Relaxed point defects in GeInSe (R-3m)

Each is one defect in a periodic cell, named by the atoms that it adds and removes. Nearby atoms may have rearranged, and its site needn't be the most stable one. Unless it was free, the lattice is the bulk crystal's, which may come from another functional.

One In vacancy (Ge16In15Se16, charge +1), loosely relaxed in r2SCAN+rVV10:
47
Lattice="2.0094 -10.4412 0 -10.0471 -3.4804 0 0 -4.6405 -11.6479" pbc="T T T"
Ge -2.094 -5.704 -11.403
Ge -4.081 -16.216 -11.279
Ge -4.161 -9.282 -11.313
Ge -8.124 -16.205 -11.155
Ge -2.1 -12.704 -11.188
Ge -8.093 -9.27 -11.151
Ge -6.112 -12.688 -11.112
Ge -0.316 -9.115 -11.089
In -1.82 -5.98 -8.802
In -3.81 -9.407 -8.734
Se -1.245 -8.564 -8.606
In -5.944 -5.918 -8.639
In -8.059 -16.325 -8.482
In -1.826 -12.817 -8.523
In -6.024 -12.737 -8.468
In -7.904 -9.503 -8.513
Se -3.845 -4.84 -7.51
Se -5.934 -15.173 -7.418
Se -5.809 -8.222 -7.426
Se 0.06 -4.799 -7.407
Se -3.876 -11.648 -7.335
Se 0.075 -11.592 -7.347
Se -7.969 -11.688 -7.211
Se -4.068 -13.855 -4.295
Se -8.079 -6.978 -4.303
Se -4.023 -6.913 -4.303
Se 0.018 -6.864 -4.261
Se -2.027 -3.423 -4.318
Se -8.051 -13.873 -4.244
Se -2.049 -10.355 -4.233
Se -6.155 -10.336 -4.063
In -2.035 -12.721 -3.078
In -0.015 -9.179 -3.056
In -6.077 -5.774 -3.081
In -0.01 -2.298 -3.052
In -6.057 -12.718 -2.967
In -4.064 -9.182 -2.965
In -2.027 -5.737 -3.048
In -8.175 -9.152 -2.786
Ge -6.142 -5.793 -0.46
Ge -0.076 -9.179 -0.397
Ge -2.139 -5.776 -0.433
Ge -4.082 -2.313 -0.44
Ge -0.049 -2.24 -0.409
Ge -6.103 -12.754 -0.318
Ge -4.11 -9.231 -0.314
Ge -8.212 -9.174 -0.087

One interstitial In atom (Ge16In17Se16, charge +1), relaxed in r2SCAN+rVV10:
49
Lattice="2.0094 -10.4412 0 -10.0471 -3.4804 0 0 -4.6405 -11.6479" pbc="T T T"
Ge -2.011 -12.789 -11.507
Ge 0.006 -9.256 -11.335
Ge -8.017 -16.226 -11.229
Ge -4.096 -16.22 -11.209
Ge -6.074 -12.795 -11.213
Ge -8.038 -9.264 -11.188
Ge -4.013 -9.299 -11.203
Ge -1.937 -5.786 -11.198
In -2.047 -12.838 -8.971
In -0.026 -9.205 -8.722
In -7.952 -16.263 -8.617
In -6.166 -12.87 -8.614
In -8.038 -9.286 -8.553
In -4.011 -9.219 -8.612
In -6.154 -5.853 -8.597
In -1.88 -5.838 -8.59
Se -4.046 -11.658 -7.613
Se -0.056 -11.614 -7.637
Se -4.028 -4.679 -7.56
Se -8.098 -11.627 -7.338
Se -6.021 -8.146 -7.304
Se -1.993 -8.146 -7.309
Se 0.016 -4.607 -7.266
Se -6.042 -15.096 -7.211
In -2.005 -12.764 -5.829
Se -8.018 -13.906 -4.447
Se -6.04 -10.474 -4.394
Se -0.001 -6.934 -4.354
Se -7.97 -6.935 -4.321
Se -4.03 -6.934 -4.349
Se -1.996 -10.404 -4.1
Se -3.958 -13.909 -4.023
Se -1.977 -3.424 -4.042
In -8.032 -9.275 -3.106
In -4.142 -9.243 -3.071
In 0.13 -9.229 -3.062
In -6.107 -12.739 -3.042
In -2.012 -5.863 -3.044
In 0.145 -2.211 -3.045
In -5.996 -5.876 -2.936
In -1.968 -12.684 -2.687
Ge -8.032 -9.298 -0.471
Ge -4.086 -9.295 -0.463
Ge 0.082 -9.302 -0.451
Ge -2.01 -5.783 -0.454
Ge -6.043 -12.779 -0.429
Ge 0.051 -2.287 -0.447
Ge -6.029 -5.826 -0.322
Ge -4.013 -2.293 -0.151

One interstitial Ge atom (Ge17In16Se16, charge +2), relaxed in r2SCAN+rVV10:
49
Lattice="2.0094 -10.4412 0 -10.0471 -3.4804 0 0 -4.6405 -11.6479" pbc="T T T"
Ge -2.018 -12.767 -11.525
Ge -0.002 -9.276 -11.286
Ge -8.034 -16.228 -11.25
Ge -4.07 -16.215 -11.194
Ge -6.037 -12.774 -11.245
Ge -8.043 -9.279 -11.216
Ge -4.015 -9.318 -11.179
Ge -1.96 -5.77 -11.164
In -2.055 -12.804 -8.976
In -0.043 -9.225 -8.658
In -7.983 -16.305 -8.615
In -6.103 -12.86 -8.623
In -8.025 -9.306 -8.58
In -3.993 -9.236 -8.574
In -6.149 -5.825 -8.569
In -1.892 -5.792 -8.544
Se -3.989 -11.672 -7.486
Se -0.095 -11.665 -7.541
Se -4.037 -4.589 -7.471
Se -8.063 -11.644 -7.356
Se -6.023 -8.141 -7.315
Se -1.998 -8.115 -7.287
Se 0.051 -4.628 -7.251
Se -6.076 -15.096 -7.242
Ge -2.001 -12.766 -5.831
Se -7.983 -13.911 -4.418
Se -6.075 -10.454 -4.406
Se -4.024 -6.966 -4.37
Se -8.005 -6.918 -4.301
Se -0.001 -6.939 -4.342
Se -1.985 -10.493 -4.189
Se -2.032 -3.407 -4.17
Se -3.919 -13.859 -4.12
In -8.047 -9.256 -3.077
In -4.129 -9.29 -3.116
In 0.125 -9.258 -3.093
In -2.03 -5.845 -3.082
In -6.077 -12.7 -3.044
In -5.979 -5.854 -2.999
In 0.085 -2.222 -3.032
In -1.962 -12.719 -2.685
Ge -4.063 -9.308 -0.496
Ge 0.058 -9.306 -0.469
Ge -2.011 -5.761 -0.477
Ge -6.025 -12.777 -0.41
Ge -8.028 -9.284 -0.441
Ge -6.022 -5.807 -0.371
Ge 0.013 -2.308 -0.41
Ge -4.004 -2.314 -0.136

One interstitial Ge atom (Ge17In16Se16, charge -1, atomic moments summing to 0.5 μB), loosely relaxed in r2SCAN+rVV10:
49
Lattice="2.0094 -10.4412 0 -10.0471 -3.4804 0 0 -4.6405 -11.6479" pbc="T T T"
Ge -3.934 -16.209 -11.413
Ge -3.971 -9.141 -11.346
Ge -8.102 -16.258 -11.248
Ge -2.001 -12.725 -11.183
Ge -7.976 -9.26 -11.215
Ge 0.029 -9.249 -11.235
Ge -1.96 -5.741 -11.237
Ge -5.943 -12.727 -11.144
In -6.012 -5.845 -8.824
In 1.692 -12.979 -8.658
In -5.745 -11.864 -8.675
In -4.333 -9.384 -8.742
In -0.029 -9.33 -8.611
In -8.128 -9.243 -8.574
In -2.087 -5.943 -8.618
In -2.262 -12.792 -8.49
Se -6.241 -14.934 -8.351
Se -2.197 -8.315 -7.461
Se -8.088 -11.583 -7.372
Se -4.078 -4.767 -7.382
Se -0.125 -11.646 -7.326
Se -6.166 -7.975 -7.348
Se -0.129 -4.745 -7.272
Se -4.226 -12.454 -6.638
Ge -5.216 -14.679 -6.01
Se -1.926 -10.298 -4.551
Se -7.742 -13.94 -4.476
Se -5.942 -10.393 -4.259
Se -7.917 -6.978 -4.278
Se -3.915 -6.895 -4.341
Se 0.133 -6.931 -4.304
Se -1.82 -3.457 -4.339
Se -3.789 -13.858 -3.753
In 0.14 -9.325 -3.171
In -1.638 -12.478 -3.109
In -3.864 -9.227 -3.091
In -1.897 -5.786 -3.039
In 0.156 -2.271 -3.036
In -5.999 -12.664 -2.94
In -7.95 -9.273 -2.94
In -5.905 -5.9 -2.944
Ge -3.886 -2.22 -0.551
Ge -0.022 -9.259 -0.503
Ge -3.971 -9.217 -0.46
Ge -6.029 -12.732 -0.353
Ge -5.953 -5.798 -0.392
Ge -1.973 -5.774 -0.41
Ge 0.06 -2.28 -0.398
Ge -7.962 -9.26 -0.303

In in place of one Ge atom (Ge15In17Se16, charge -1), relaxed in r2SCAN+rVV10:
48
Lattice="2.0094 -10.4412 0 -10.0471 -3.4804 0 0 -4.6405 -11.6479" pbc="T T T"
Ge -8.002 -16.255 -11.291
Ge -4.017 -16.249 -11.28
Ge -6.004 -12.789 -11.287
Ge -2.036 -12.753 -11.296
Ge -8.064 -9.268 -11.295
Ge -4.065 -9.294 -11.276
Ge -2.018 -5.755 -11.281
In -0.005 -9.273 -11.231
In -8.064 -16.254 -8.659
In -6.056 -12.767 -8.655
In -1.995 -12.771 -8.668
In -8.054 -9.327 -8.665
In -6.046 -5.817 -8.659
In -4.009 -9.284 -8.644
In -2.019 -5.843 -8.648
In -0.007 -9.299 -8.497
Se -6.046 -15.096 -7.398
Se -4.017 -11.621 -7.413
Se -6.055 -8.135 -7.41
Se -4.039 -4.655 -7.409
Se -0.01 -4.663 -7.404
Se -0.011 -11.686 -7.303
Se -7.996 -11.585 -7.298
Se -2.071 -8.108 -7.288
Se -8.019 -13.858 -4.38
Se -5.972 -10.436 -4.374
Se -4.045 -6.958 -4.36
Se -3.994 -13.915 -4.321
Se -1.98 -10.425 -4.318
Se -8.034 -6.942 -4.323
Se 0.005 -6.928 -4.317
Se -1.999 -3.473 -4.32
In -6.01 -12.737 -3.08
In -1.99 -12.747 -3.055
In -7.986 -9.283 -3.085
In -4.006 -9.262 -3.071
In 0.029 -9.249 -3.063
In -6.023 -5.795 -3.053
In -2.045 -5.801 -3.064
In 0.005 -2.251 -3.086
Ge -7.956 -9.331 -0.48
Ge -2.098 -5.832 -0.466
Ge -0.017 -2.224 -0.485
Ge -5.996 -12.779 -0.449
Ge -3.991 -9.306 -0.444
Ge 0 -9.246 -0.436
Ge -6.06 -5.818 -0.427
Ge -4.005 -2.326 -0.43

In in place of one Ge atom (Ge15In17Se16, charge -3), loosely relaxed in r2SCAN+rVV10:
48
Lattice="2.0094 -10.4412 0 -10.0471 -3.4804 0 0 -4.6405 -11.6479" pbc="T T T"
Ge -4.012 -16.273 -11.292
Ge -8.049 -16.246 -11.309
Ge -6.048 -12.788 -11.319
Ge -8.11 -9.265 -11.252
Ge -4.105 -9.308 -11.26
Ge -2.055 -5.746 -11.28
Ge -2.075 -12.753 -11.229
In -0.079 -9.236 -11.243
In -8.083 -16.261 -8.684
In -6.074 -12.761 -8.691
In -6.016 -5.864 -8.656
In -1.965 -12.839 -8.609
In -7.994 -9.346 -8.613
In -4.053 -9.259 -8.636
In -2.086 -5.853 -8.641
In 0.023 -9.27 -8.523
Se -6.045 -15.109 -7.45
Se -4.024 -11.628 -7.443
Se -0.031 -4.681 -7.432
Se 0.009 -11.641 -7.316
Se -6.049 -8.115 -7.276
Se -2.075 -8.125 -7.293
Se -4.081 -4.717 -7.287
Se -7.96 -11.61 -7.239
Se -2.191 -3.326 -4.729
Se 0.083 -7.032 -4.46
Se -7.924 -6.949 -4.435
Se -4.041 -13.902 -4.302
Se -5.932 -10.426 -4.311
Se -2.01 -10.391 -4.304
Se -8.015 -14.024 -4.235
Se -3.829 -6.825 -4.145
In -1.964 -12.759 -3.128
In -8.044 -9.257 -3.138
In 0.038 -9.27 -3.077
In -5.967 -5.797 -3.066
In -0.082 -2.662 -3.111
In -6.047 -12.752 -3.044
In -3.979 -9.172 -3.033
In -1.516 -5.375 -2.992
Ge -8.026 -9.312 -0.511
Ge -2.155 -5.859 -0.45
Ge -4.005 -2.356 -0.475
Ge -0.053 -2.188 -0.513
Ge -6.021 -12.778 -0.418
Ge -4.008 -9.319 -0.413
Ge -0.058 -9.237 -0.441
Ge -6.113 -5.802 -0.439

Ge in place of one In atom (Ge17In15Se16, charge -3), loosely relaxed in r2SCAN+rVV10:
48
Lattice="2.0094 -10.4412 0 -10.0471 -3.4804 0 0 -4.6405 -11.6479" pbc="T T T"
Ge -8.058 -9.262 -11.279
Ge -1.99 -5.806 -11.272
Ge -8.04 -16.227 -11.214
Ge -4.039 -16.214 -11.245
Ge -6.07 -12.779 -11.223
Ge -1.964 -12.74 -11.177
Ge -4.021 -9.281 -11.235
Ge 0.048 -9.196 -11.088
In -8.156 -15.686 -8.584
In -6.514 -12.982 -8.604
In -8.139 -9.258 -8.644
In -3.985 -9.323 -8.609
In -1.948 -5.87 -8.637
In -6.086 -5.81 -8.615
In -2.016 -12.768 -8.532
Ge 0.324 -9.549 -8.412
Se -4.212 -11.711 -7.561
Se -0.047 -4.43 -7.556
Se -6.047 -8.156 -7.435
Se -1.962 -8.182 -7.411
Se -4.012 -4.722 -7.428
Se -5.908 -15.171 -7.122
Se -8.079 -11.389 -7.119
Se -0.22 -11.79 -6.927
Se -8.016 -13.85 -4.39
Se -1.997 -10.47 -4.371
Se -3.944 -13.932 -4.342
Se -5.952 -10.433 -4.327
Se -7.985 -6.974 -4.332
Se 0.001 -6.946 -4.301
Se -3.973 -6.969 -4.25
Se -1.969 -3.542 -4.192
In -5.967 -12.761 -3.078
In -0.005 -9.281 -3.063
In 0.07 -2.255 -3.097
In -1.984 -12.752 -3.025
In -7.987 -9.294 -3.046
In -3.949 -9.305 -2.986
In -6.003 -5.807 -3.025
In -1.959 -5.858 -2.911
Ge -6.036 -12.739 -0.451
Ge -8.077 -9.272 -0.456
Ge 0.02 -2.324 -0.497
Ge 0.022 -9.286 -0.429
Ge -3.999 -9.231 -0.365
Ge -6.029 -5.809 -0.403
Ge -4.02 -2.313 -0.402
Ge -1.942 -5.776 -0.323

Ge in place of one In atom (Ge17In15Se16, charge -5), loosely relaxed in r2SCAN+rVV10:
48
Lattice="2.0094 -10.4412 0 -10.0471 -3.4804 0 0 -4.6405 -11.6479" pbc="T T T"
Ge -4.052 -16.197 -11.369
Ge -7.988 -16.218 -11.276
Ge -1.995 -12.769 -11.234
Ge -4.06 -9.299 -11.207
Ge -1.988 -5.821 -11.221
Ge -5.975 -12.777 -11.145
Ge 0.002 -9.324 -11.117
Ge -8.045 -9.215 -11.085
Ge 0.587 -9.025 -8.65
In -6.178 -5.876 -8.737
In -8.144 -16.282 -8.629
In -2.059 -12.727 -8.613
In -4.132 -9.31 -8.563
In -2.07 -5.954 -8.581
In -6.711 -12.775 -8.529
In -8.356 -9.896 -8.482
Se -4.218 -11.719 -7.536
Se -6.26 -8.189 -7.513
Se -4.149 -4.695 -7.491
Se -6.104 -15.178 -7.378
Se -0.061 -11.615 -7.388
Se -2.096 -8.237 -7.375
Se -0.121 -4.694 -7.37
Se -7.836 -11.501 -6.377
Se -1.856 -10.436 -4.424
Se -5.845 -10.243 -4.449
Se -4.008 -6.854 -4.397
Se -7.942 -13.879 -4.341
Se -3.94 -13.881 -4.286
Se -8.005 -6.914 -4.274
Se 0.053 -6.902 -4.22
Se -1.893 -3.458 -4.192
In -5.953 -12.55 -3.14
In -3.842 -9.197 -3.103
In -1.926 -12.702 -3.039
In 0.085 -9.269 -3.048
In -7.866 -9.238 -3.02
In -5.987 -5.779 -2.977
In -2.012 -5.827 -2.971
In 0.119 -2.195 -2.909
Ge -6.019 -12.788 -0.541
Ge -3.981 -9.226 -0.504
Ge 0.039 -9.293 -0.408
Ge -8.01 -9.242 -0.419
Ge -6.079 -5.816 -0.362
Ge -2.008 -5.798 -0.373
Ge -4.008 -2.329 -0.409
Ge 0.069 -2.373 -0.317

Ge in place of one In atom (Ge17In15Se16, charge -4, atomic moments summing to 0.5 μB), loosely relaxed in r2SCAN+rVV10:
48
Lattice="2.0094 -10.4412 0 -10.0471 -3.4804 0 0 -4.6405 -11.6479" pbc="T T T"
Ge -4.052 -16.203 -11.305
Ge -8.024 -16.214 -11.25
Ge -1.996 -12.761 -11.209
Ge -6.042 -12.74 -11.155
Ge -4.05 -9.295 -11.229
Ge -1.995 -5.815 -11.229
Ge -8.055 -9.264 -11.142
Ge -0.052 -9.323 -11.15
Ge 0.639 -8.972 -8.723
In -6.119 -5.863 -8.679
In -8.148 -16.239 -8.603
In -2.003 -12.705 -8.587
In -4.073 -9.314 -8.586
In -2.036 -5.936 -8.591
In -6.596 -12.792 -8.5
In -8.369 -9.797 -8.505
Se -4.166 -11.707 -7.519
Se -1.974 -8.261 -7.46
Se -6.206 -8.199 -7.522
Se -4.091 -4.679 -7.457
Se -6.082 -15.176 -7.358
Se -0.039 -11.509 -7.391
Se -0.113 -4.652 -7.354
Se -7.762 -11.449 -6.484
Se -1.916 -10.431 -4.362
Se -4.024 -6.925 -4.433
Se -7.969 -13.887 -4.336
Se -3.967 -13.899 -4.283
Se -5.852 -10.312 -4.317
Se -8.019 -6.945 -4.306
Se 0.04 -6.918 -4.248
Se -1.944 -3.471 -4.229
In -5.979 -12.649 -3.072
In -1.954 -12.722 -3.029
In -7.921 -9.253 -3.018
In 0.06 -9.269 -3.045
In -3.874 -9.187 -3.013
In -5.995 -5.813 -3.025
In -2.045 -5.844 -3.025
In 0.078 -2.24 -2.969
Ge -6.032 -12.782 -0.458
Ge 0.022 -9.29 -0.409
Ge -8.046 -9.247 -0.414
Ge -4.007 -9.218 -0.404
Ge -6.061 -5.798 -0.407
Ge -2.028 -5.82 -0.424
Ge 0.034 -2.375 -0.371
Ge -4.019 -2.322 -0.404

Se in place of one In atom (Ge16In15Se17, charge +2, atomic moments summing to 0.7 μB), loosely relaxed in r2SCAN+rVV10:
48
Lattice="2.0094 -10.4412 0 -10.0471 -3.4804 0 0 -4.6405 -11.6479" pbc="T T T"
Ge -0.097 -9.338 -11.391
Ge -2.049 -12.809 -11.317
Ge -4.093 -9.277 -11.281
Ge -2.053 -5.797 -11.267
Ge -8.044 -16.282 -11.246
Ge -4.052 -16.261 -11.217
Ge -6.048 -12.731 -11.151
Ge -8.04 -9.292 -11.139
Se -0.034 -9.316 -8.756
In -2.077 -12.784 -8.696
In -4.075 -9.34 -8.675
In -1.942 -5.696 -8.667
In -7.914 -16.247 -8.639
In -5.991 -5.765 -8.589
In -6.036 -12.7 -8.497
In -7.974 -9.26 -8.495
Se -1.856 -8.224 -7.566
Se -0.023 -11.426 -7.55
Se -6.002 -15.059 -7.312
Se -3.944 -11.583 -7.317
Se -5.923 -8.063 -7.311
Se -3.95 -4.611 -7.347
Se 0.004 -4.589 -7.296
Se -7.84 -11.446 -7.078
Se -8.041 -13.987 -4.263
Se -4.011 -13.925 -4.32
Se -6.077 -10.466 -4.263
Se -2.022 -10.435 -4.281
Se -8.043 -6.983 -4.289
Se -4.019 -6.983 -4.303
Se 0.015 -6.952 -4.281
Se -2.002 -3.453 -4.278
In 0.009 -9.287 -3.063
In -6.042 -5.796 -3.063
In -2.016 -5.801 -3.095
In -6.023 -12.808 -3.033
In -2.03 -12.757 -3.043
In -8.059 -9.262 -2.989
In -4.046 -9.296 -3.043
In 0.016 -2.365 -2.989
Ge -2.121 -5.855 -0.453
Ge -6.028 -12.808 -0.402
Ge -4.089 -9.316 -0.388
Ge 0.001 -9.291 -0.441
Ge -6.076 -5.818 -0.424
Ge -4.051 -2.321 -0.423
Ge -8.014 -9.308 -0.328
Ge -0.001 -2.309 -0.335

Se in place of one Ge atom (Ge15In16Se17, charge -5, atomic moments summing to 0.5 μB), loosely relaxed in r2SCAN+rVV10:
48
Lattice="2.0094 -10.4412 0 -10.0471 -3.4804 0 0 -4.6405 -11.6479" pbc="T T T"
Ge -8.083 -9.286 -11.471
Ge -8.117 -15.939 -11.433
Ge -6.283 -12.758 -11.408
Ge -1.933 -12.68 -11.39
Ge -1.807 -5.859 -11.412
Ge -3.993 -16.233 -11.343
Ge -3.772 -9.317 -11.303
Se -0.096 -8.565 -9.804
In -8.263 -9.635 -8.868
In -8.092 -16.369 -8.805
In -1.921 -12.86 -8.753
In -6.093 -12.792 -8.759
In -2.077 -6.315 -8.775
In -3.874 -9.183 -8.658
In -6.019 -5.905 -8.719
Se -3.977 -11.661 -7.576
Se -6.14 -8.264 -7.599
Se -0.105 -4.815 -7.58
Se -6.068 -15.165 -7.513
Se -4.032 -4.727 -7.476
In 0.065 -9.361 -7.417
Se 0.038 -11.935 -7.145
Se -7.736 -11.535 -7.036
Se -2.2 -8.253 -6.751
Se -8.041 -13.775 -4.502
Se -7.991 -6.932 -4.446
Se 0.02 -6.848 -4.439
Se -4.032 -13.889 -4.301
Se -5.959 -10.371 -4.311
Se -4.095 -6.929 -4.313
Se -2.024 -3.549 -4.32
Se -2.013 -10.438 -4.215
In 0.03 -2.189 -3.212
In -6.053 -12.691 -3.066
In 0.032 -9.134 -3.104
In -1.959 -12.799 -3.016
In -8.03 -9.217 -2.954
In -4.025 -9.207 -2.962
In -2.028 -5.877 -2.959
In -6.093 -5.781 -3.015
Ge 0.133 -2.645 -0.647
Ge 0.085 -9.299 -0.49
Ge -6.097 -12.681 -0.422
Ge -8.737 -8.797 -0.357
Ge -5.919 -5.75 -0.389
Ge -1.512 -5.648 -0.368
Ge -3.91 -2.336 -0.41
Ge -4.061 -9.203 -0.333
